Relaxed structures: R-3m CuRhO2(01-12) on I-4 ZnIn2Te4(100)

4 cells of CuRhO2(01-12) on 1 of ZnIn2Te4(100), with [01-1-1] along [010]; the film is strained by +3.2% and +0.8% in the plane and −2.3% along its normal. The learned potential PET-MAD placed the film on the substrate, for up to three pairs of terminations. DFT then relaxed up to 6 Å on each side of the interface, with the rest of the substrate held and the rest of the film rigid, and the same atoms of each slab alone.

The interface (36 Cu, 16 In, 72 O, 36 Rh, 32 Te and 8 Zn atoms), relaxed in r2SCAN+rVV10:
200
Lattice="6.1529 0 0 0 12.3832 0 0 0 60.48" pbc="T T F"
Te 1.627 7.568 6.94
Te 4.676 10.902 6.874
In 0.036 9.179 8.444
Zn 2.68 6.663 9.033
In 3.502 11.873 9.087
Te 1.449 4.566 10.022
Te 4.843 1.67 10.152
Te 4.487 7.923 10.383
Te 1.483 10.669 10.479
Zn 0.001 0.03 11.816
In 3.058 3.113 11.811
In 6.142 6.186 11.815
Te 4.524 10.746 13.117
Te 1.766 7.829 13.254
Te 1.31 1.637 13.436
Te 4.705 4.555 13.573
In 3.076 0 14.883
Zn 3.076 6.192 14.883
In 0 9.287 14.883
Te 1.447 4.555 16.193
Te 4.843 1.637 16.33
Te 4.387 7.829 16.512
Te 1.629 10.746 16.649
Zn 0 0 17.959
In 3.076 3.096 17.959
In 0 6.192 17.959
Te 4.524 10.746 19.27
Te 1.766 7.829 19.407
Te 1.31 1.637 19.588
Te 4.705 4.555 19.726
In 3.076 0 21.036
Zn 3.076 6.192 21.036
In 0 9.287 21.036
Te 1.447 4.555 22.346
Te 4.843 1.637 22.483
Te 4.387 7.829 22.665
Te 1.629 10.746 22.802
Zn 0 0 24.112
In 3.076 3.096 24.112
In 0 6.192 24.112
Te 4.524 10.746 25.423
Te 1.766 7.829 25.56
Te 1.31 1.637 25.741
Te 4.705 4.555 25.878
In 2.953 12.262 27.114
In 6.089 9.18 27.164
Zn 3.239 6.294 27.279
Te 4.318 1.864 28.443
Te 1.611 5.035 28.871
Te 4.488 7.918 28.997
Te 1.571 10.639 28.978
Zn 6.016 0.121 29.098
In 2.864 3.257 30.743
In 0.66 7.075 30.755
Te 0.561 1.629 31.063
Te 5.39 4.525 31.528
O 2.53 5.955 32.949
O 2.6 2.913 32.977
O 2.62 9.091 32.989
O 2.638 12.164 33.048
Rh 1.333 7.553 33.288
Rh 1.346 1.326 33.403
Rh 1.219 4.44 33.394
Rh 1.419 10.622 33.426
Cu 4.289 5.974 33.51
Cu 4.342 9.061 33.592
Cu 4.362 12.209 33.638
Cu 4.326 2.861 33.714
O 0.005 6.032 33.925
O 0.034 9.079 33.874
O 0.061 12.179 33.916
O 0.039 2.842 33.981
O 1.813 4.446 35.409
O 1.769 7.534 35.386
O 1.75 10.612 35.388
O 1.808 1.318 35.471
Cu 3.574 7.53 35.841
Cu 3.586 10.616 35.806
Cu 3.606 1.32 35.9
Rh 0.532 2.878 35.909
Cu 3.599 4.443 35.872
Rh 0.503 5.994 35.883
Rh 0.487 9.067 35.866
Rh 0.504 12.167 35.894
O 5.403 1.337 36.382
O 5.391 4.434 36.369
O 5.37 7.526 36.369
O 5.365 10.618 36.37
O 0.926 2.881 37.89
O 0.926 5.976 37.89
O 0.926 9.072 37.89
O 0.926 12.168 37.89
Rh 5.801 1.336 38.377
Cu 2.725 2.879 38.372
Rh 5.801 4.432 38.377
Cu 2.725 5.975 38.372
Rh 5.801 7.528 38.377
Cu 2.725 9.071 38.372
Rh 5.801 10.623 38.377
Cu 2.725 12.167 38.372
O 4.522 2.886 38.863
O 4.522 5.982 38.863
O 4.522 9.078 38.863
O 4.522 12.174 38.863
O 0.109 1.333 40.37
O 0.109 4.429 40.37
O 0.109 7.524 40.37
O 0.109 10.62 40.37
Cu 1.908 1.331 40.852
Rh 4.984 2.884 40.857
Cu 1.908 4.427 40.852
Rh 4.984 5.98 40.857
Cu 1.908 7.523 40.852
Rh 4.984 9.075 40.857
Cu 1.908 10.619 40.852
Rh 4.984 12.171 40.857
O 3.705 1.338 41.344
O 3.705 4.434 41.344
O 3.705 7.53 41.344
O 3.705 10.626 41.344
O 5.445 2.881 42.851
O 5.445 5.976 42.851
O 5.445 9.072 42.851
O 5.445 12.168 42.851
Rh 4.167 1.336 43.338
Cu 1.091 2.879 43.333
Rh 4.167 4.432 43.338
Cu 1.091 5.975 43.333
Rh 4.167 7.528 43.338
Cu 1.091 9.071 43.333
Rh 4.167 10.623 43.338
Cu 1.091 12.167 43.333
O 2.888 2.886 43.824
O 2.888 5.982 43.824
O 2.888 9.078 43.824
O 2.888 12.174 43.824
O 4.628 1.333 45.331
O 4.628 4.429 45.331
O 4.628 7.524 45.331
O 4.628 10.62 45.331
Cu 0.274 1.331 45.813
Rh 3.35 2.884 45.818
Cu 0.274 4.427 45.813
Rh 3.35 5.98 45.818
Cu 0.274 7.523 45.813
Rh 3.35 9.075 45.818
Cu 0.274 10.619 45.813
Rh 3.35 12.171 45.818
O 2.071 1.338 46.305
O 2.071 4.434 46.305
O 2.071 7.53 46.305
O 2.071 10.626 46.305
O 3.811 2.881 47.812
O 3.811 5.976 47.812
O 3.811 9.072 47.812
O 3.811 12.168 47.812
Rh 2.533 1.336 48.299
Cu 5.61 2.879 48.294
Rh 2.533 4.432 48.299
Cu 5.61 5.975 48.294
Rh 2.533 7.528 48.299
Cu 5.61 9.071 48.294
Rh 2.533 10.623 48.299
Cu 5.61 12.167 48.294
O 1.254 2.886 48.785
O 1.254 5.982 48.785
O 1.254 9.078 48.785
O 1.254 12.174 48.785
O 2.916 1.335 50.316
O 2.916 4.431 50.316
O 2.916 7.527 50.316
O 2.916 10.622 50.316
Rh 1.641 2.883 50.797
Rh 1.641 5.979 50.797
Rh 1.641 9.075 50.797
Rh 1.641 12.171 50.797
Cu 4.694 1.335 50.865
Cu 4.694 4.43 50.865
Cu 4.694 7.526 50.865
Cu 4.694 10.622 50.865
O 0.37 1.335 51.276
O 0.37 4.43 51.276
O 0.37 7.526 51.276
O 0.37 10.622 51.276
O 2.021 2.881 52.813
O 2.021 5.976 52.813
O 2.021 9.072 52.813
O 2.021 12.168 52.813
Cu 3.86 2.878 53.066
Cu 3.86 5.974 53.066
Cu 3.86 9.07 53.066
Cu 3.86 12.165 53.066
Rh 0.657 1.333 53.24
Rh 0.657 4.428 53.24
Rh 0.657 7.524 53.24
Rh 0.657 10.62 53.24
O 5.589 2.881 53.621
O 5.589 5.977 53.621
O 5.589 9.073 53.621
O 5.589 12.168 53.621

The strained slab of R-3m CuRhO2(01-12) alone (36 Cu, 72 O and 36 Rh atoms), relaxed in r2SCAN+rVV10:
144
Lattice="6.1529 0 0 0 12.3832 0 0 0 33.6" pbc="T T F"
O 2.709 2.891 6.534
O 2.709 5.987 6.534
O 2.709 9.083 6.534
O 2.709 12.179 6.534
Rh 1.49 1.343 6.91
Rh 1.49 4.439 6.91
Rh 1.49 7.535 6.91
Rh 1.49 10.631 6.91
Cu 4.439 2.892 7.092
Cu 4.438 5.987 7.092
Cu 4.438 9.083 7.092
Cu 4.439 12.179 7.092
O 0.127 2.891 7.339
O 0.127 5.987 7.339
O 0.127 9.083 7.339
O 0.127 12.179 7.339
O 1.777 1.342 8.874
O 1.777 4.438 8.874
O 1.777 7.534 8.874
O 1.777 10.63 8.874
Cu 3.613 1.343 9.264
Rh 0.507 2.89 9.342
Cu 3.613 4.438 9.264
Rh 0.507 5.986 9.342
Cu 3.613 7.534 9.264
Rh 0.507 9.082 9.342
Cu 3.613 10.63 9.264
Rh 0.507 12.178 9.342
O 5.389 1.343 9.828
O 5.389 4.438 9.828
O 5.389 7.534 9.828
O 5.389 10.63 9.828
O 0.9 2.887 11.353
O 0.9 5.983 11.353
O 0.9 9.079 11.353
O 0.9 12.174 11.353
Rh 5.775 1.342 11.84
Cu 2.699 2.885 11.835
Rh 5.775 4.438 11.84
Cu 2.699 5.981 11.835
Rh 5.775 7.534 11.84
Cu 2.699 9.077 11.835
Rh 5.775 10.63 11.84
Cu 2.699 12.173 11.835
O 4.496 2.892 12.326
O 4.496 5.988 12.326
O 4.496 9.084 12.326
O 4.496 12.18 12.326
O 0.084 1.339 13.833
O 0.084 4.435 13.833
O 0.084 7.531 13.833
O 0.084 10.626 13.833
Cu 1.882 1.337 14.315
Rh 4.958 2.89 14.32
Cu 1.882 4.433 14.315
Rh 4.958 5.986 14.32
Cu 1.882 7.529 14.315
Rh 4.958 9.082 14.32
Cu 1.882 10.625 14.315
Rh 4.958 12.178 14.32
O 3.679 1.345 14.806
O 3.679 4.44 14.806
O 3.679 7.536 14.806
O 3.679 10.632 14.806
O 5.42 2.887 16.314
O 5.42 5.983 16.314
O 5.42 9.079 16.314
O 5.42 12.174 16.314
Rh 4.141 1.342 16.801
Cu 1.065 2.885 16.796
Rh 4.141 4.438 16.801
Cu 1.065 5.981 16.796
Rh 4.141 7.534 16.801
Cu 1.065 9.077 16.796
Rh 4.141 10.63 16.801
Cu 1.065 12.173 16.796
O 2.862 2.892 17.287
O 2.862 5.988 17.287
O 2.862 9.084 17.287
O 2.862 12.18 17.287
O 4.603 1.339 18.794
O 4.603 4.435 18.794
O 4.603 7.531 18.794
O 4.603 10.626 18.794
Cu 0.248 1.337 19.276
Rh 3.324 2.89 19.281
Cu 0.248 4.433 19.276
Rh 3.324 5.986 19.281
Cu 0.248 7.529 19.276
Rh 3.324 9.082 19.281
Cu 0.248 10.625 19.276
Rh 3.324 12.178 19.281
O 2.045 1.345 19.767
O 2.045 4.44 19.767
O 2.045 7.536 19.767
O 2.045 10.632 19.767
O 3.786 2.887 21.275
O 3.786 5.983 21.275
O 3.786 9.079 21.275
O 3.786 12.174 21.275
Rh 2.507 1.342 21.762
Cu 5.584 2.885 21.757
Rh 2.507 4.438 21.762
Cu 5.584 5.981 21.757
Rh 2.507 7.534 21.762
Cu 5.584 9.077 21.757
Rh 2.507 10.63 21.762
Cu 5.584 12.173 21.757
O 1.228 2.892 22.248
O 1.228 5.988 22.248
O 1.228 9.084 22.248
O 1.228 12.18 22.248
O 2.89 1.341 23.779
O 2.89 4.437 23.779
O 2.89 7.533 23.779
O 2.89 10.629 23.779
Cu 4.669 1.341 24.328
Rh 1.615 2.89 24.26
Cu 4.669 4.437 24.328
Rh 1.615 5.985 24.26
Cu 4.669 7.532 24.328
Rh 1.615 9.081 24.26
Cu 4.669 10.628 24.328
Rh 1.615 12.177 24.26
O 0.344 1.341 24.739
O 0.344 4.436 24.739
O 0.344 7.532 24.739
O 0.344 10.628 24.739
O 1.995 2.887 26.276
O 1.995 5.982 26.276
O 1.995 9.078 26.276
O 1.995 12.174 26.276
Cu 3.835 2.884 26.529
Cu 3.835 5.98 26.529
Cu 3.835 9.076 26.529
Cu 3.835 12.172 26.529
Rh 0.631 1.339 26.703
Rh 0.631 4.435 26.703
Rh 0.631 7.53 26.703
Rh 0.631 10.626 26.703
O 5.563 2.887 27.084
O 5.563 5.983 27.084
O 5.563 9.079 27.084
O 5.563 12.175 27.084
